Relaxed structures: Al0.875Ga0.125P0.1875Sb0.8125/In0.1875Al0.8125Sb on Al0.8125Ga0.1875Sb(110)

Each layer is strained to the substrate's lattice, and an alloy is one quasirandom cell.

Bulk Al0.875Ga0.125P0.1875Sb0.8125, strained in its (110) plane (14 Al, 2 Ga, 3 P and 13 Sb atoms), relaxed in r2SCAN+rVV10:
32
Lattice="8.7031 0 0 0 12.308 0 0 0 8.4178" pbc="T T T"
P 2.112 4.626 1.121
Sb 6.556 4.642 1.097
Ga 4.194 5.999 1.097
Sb 2.124 10.776 1.106
Sb 6.591 10.787 1.109
Al 4.354 12.254 1.085
Al 0.01 0.121 1.2
Al 0.14 6.13 1.187
Al 2.033 3.08 3.023
P 0.036 1.597 3.126
Sb 4.329 1.607 3.134
Al 6.687 2.944 3.138
P 0.03 7.645 3.117
Sb 4.331 7.676 3.134
Al 2.016 9.074 3.149
Al 6.696 9.053 3.126
Al 0.031 0.149 5.103
Al 0.016 6.266 5.108
Sb 2.122 4.623 5.227
Sb 6.588 4.631 5.202
Al 4.346 6.094 5.237
Sb 2.124 10.772 5.202
Sb 6.585 10.778 5.204
Al 4.33 12.288 5.228
Sb 0.028 1.592 7.385
Sb 4.312 1.589 7.39
Al 6.544 3.098 7.368
Sb 0.029 7.665 7.389
Sb 4.312 7.665 7.4
Al 6.555 9.218 7.391
Ga 2.14 9.254 7.368
Al 2.137 3.236 7.536

Bulk In0.1875Al0.8125Sb, strained in its (110) plane (In0.1875Al0.8125Sb), relaxed in r2SCAN+rVV10:
{"group": "Pmm2", "cell": {"a": 8.703, "b": 8.883, "c": 12.308}, "sites": [["Al", "1a", 0, 0, 0.4993], ["Al", "1a", 0, 0, 0.9993], ["Al", "1c", 0.5, 0, 0.4995], ["Al", "1c", 0.5, 0, 0.999], ["Al", "1d", 0.5, 0.5, 0.9996], ["Al", "4i", 0.2512, 0.2457, 0.2474], ["Al", "4i", 0.252, 0.2453, 0.7509], ["In", "1b", 0, 0.5, 0.4984], ["In", "1b", 0, 0.5, 0.9989], ["In", "1d", 0.5, 0.5, 0.4986], ["Sb", "2e", 0.2501, 0, 0.1226], ["Sb", "2e", 0.2511, 0, 0.6242], ["Sb", "2f", 0.2499, 0.5, 0.638], ["Sb", "2f", 0.2592, 0.5, 0.1317], ["Sb", "2g", 0, 0.2393, 0.8715], ["Sb", "2g", 0, 0.2405, 0.3699], ["Sb", "2h", 0.5, 0.2394, 0.3714], ["Sb", "2h", 0.5, 0.2489, 0.8777]]}

A superlattice of the two layers (54 Al, 4 Ga, 6 In, 6 P and 58 Sb atoms), relaxed in r2SCAN:
128
Lattice="8.7031 0 0 0 12.308 0 0 0 34.6013" pbc="T T T"
Sb 6.563 4.631 1.02
Sb 2.109 10.779 1.019
Sb 6.597 10.779 1.026
Al 4.352 12.24 1.01
P 2.108 4.624 1.073
Ga 4.195 5.973 1.052
Al 0.003 0.134 1.167
Al 0.14 6.131 1.153
Al 2.034 3.073 2.968
P 0.034 1.596 3.089
Sb 4.331 1.596 3.062
Al 6.687 2.939 3.071
P 0.03 7.649 3.072
Sb 4.331 7.678 3.067
Al 2.016 9.081 3.079
Al 6.697 9.056 3.058
Al 0.03 0.143 5.052
Sb 6.585 4.629 5.14
Al 0.015 6.265 5.055
Sb 2.126 10.77 5.144
Sb 6.583 10.776 5.14
Sb 2.125 4.625 5.162
Al 4.347 6.1 5.172
Al 4.331 12.287 5.166
Sb 0.027 1.593 7.319
Sb 4.314 1.583 7.335
Al 6.542 3.097 7.314
Sb 0.028 7.671 7.33
Sb 4.315 7.667 7.335
Al 6.553 9.222 7.332
Ga 2.144 9.258 7.318
Al 2.141 3.231 7.463
Ga 4.192 6 9.445
Al 0.009 0.123 9.544
P 2.115 4.629 9.454
Sb 6.555 4.642 9.468
Al 0.143 6.126 9.534
Sb 2.126 10.777 9.485
Sb 6.59 10.784 9.475
Al 4.355 12.262 9.463
P 0.039 1.616 11.448
Al 2.033 3.097 11.357
Sb 4.329 1.62 11.515
Al 6.689 2.958 11.524
P 0.035 7.63 11.466
Sb 4.33 7.666 11.487
Al 6.701 9.032 11.485
Al 2.016 9.068 11.534
Al 0.022 0.145 13.387
Al 0.012 6.278 13.471
Sb 6.601 10.787 13.533
Sb 2.122 4.627 13.564
Sb 6.592 4.628 13.623
Al 4.353 6.083 13.589
Sb 2.117 10.782 13.585
Al 4.347 12.25 13.574
Sb 8.699 1.559 15.642
Al 2.18 3.049 15.734
Sb 0.006 7.781 15.679
Sb 4.353 7.762 15.661
Sb 4.357 1.484 15.769
Al 6.526 3.061 15.78
Ga 2.176 9.285 15.777
Al 6.534 9.305 15.758
Al 4.35 0.021 18.018
Sb 2.191 4.455 17.993
Sb 6.518 4.461 18.025
In 0.005 6.161 17.969
In 4.353 6.202 17.986
Sb 2.268 10.688 18.022
Sb 6.435 10.692 18.028
In 0.003 12.304 17.972
Sb 4.349 1.513 20.248
Sb 0.002 1.579 20.295
Al 2.191 3.072 20.267
Al 6.511 3.067 20.279
Sb 0 7.743 20.289
Sb 4.352 7.733 20.328
Al 2.185 9.253 20.27
Al 6.518 9.258 20.277
Al 0.002 0.016 22.438
Al 4.349 0.011 22.449
Sb 6.52 4.626 22.449
Al 0.001 6.164 22.439
Sb 2.174 10.799 22.443
Sb 2.182 4.623 22.455
Al 4.35 6.155 22.452
Sb 6.529 10.802 22.453
Sb 0.001 1.581 24.577
Al 2.189 3.073 24.644
Al 6.512 3.065 24.618
Sb 0 7.748 24.582
Sb 4.35 7.73 24.58
Al 2.184 9.257 24.618
Al 6.517 9.258 24.63
Sb 4.349 1.512 24.654
In -0.001 0.019 26.905
Al 4.349 0.001 26.871
Sb 2.169 4.45 26.922
Sb 6.531 4.456 26.874
In -0.001 6.182 26.905
In 4.349 6.169 26.905
Sb 2.254 10.689 26.865
Sb 6.446 10.691 26.881
Sb 4.353 1.489 29.101
Al 6.508 3.053 29.12
Al 2.185 9.274 29.119
Sb 8.696 1.561 29.249
Al 2.19 3.043 29.185
Sb 4.352 7.754 29.212
Sb 8.696 7.776 29.211
Al 6.512 9.292 29.151
Al 4.337 0.047 31.341
Sb 6.511 4.632 31.264
Al 0.002 6.149 31.324
Al 4.344 6.176 31.337
Sb 2.181 10.796 31.303
Al 0.007 0.015 31.412
Sb 2.186 4.623 31.355
Sb 6.513 10.793 31.364
Sb 4.308 1.608 33.516
Al 6.528 3.104 33.45
Sb 0.028 7.638 33.535
Sb 4.319 7.644 33.549
Al 2.158 9.229 33.453
Al 6.541 9.176 33.504
Sb 0.027 1.618 33.558
Al 2.154 3.246 33.667
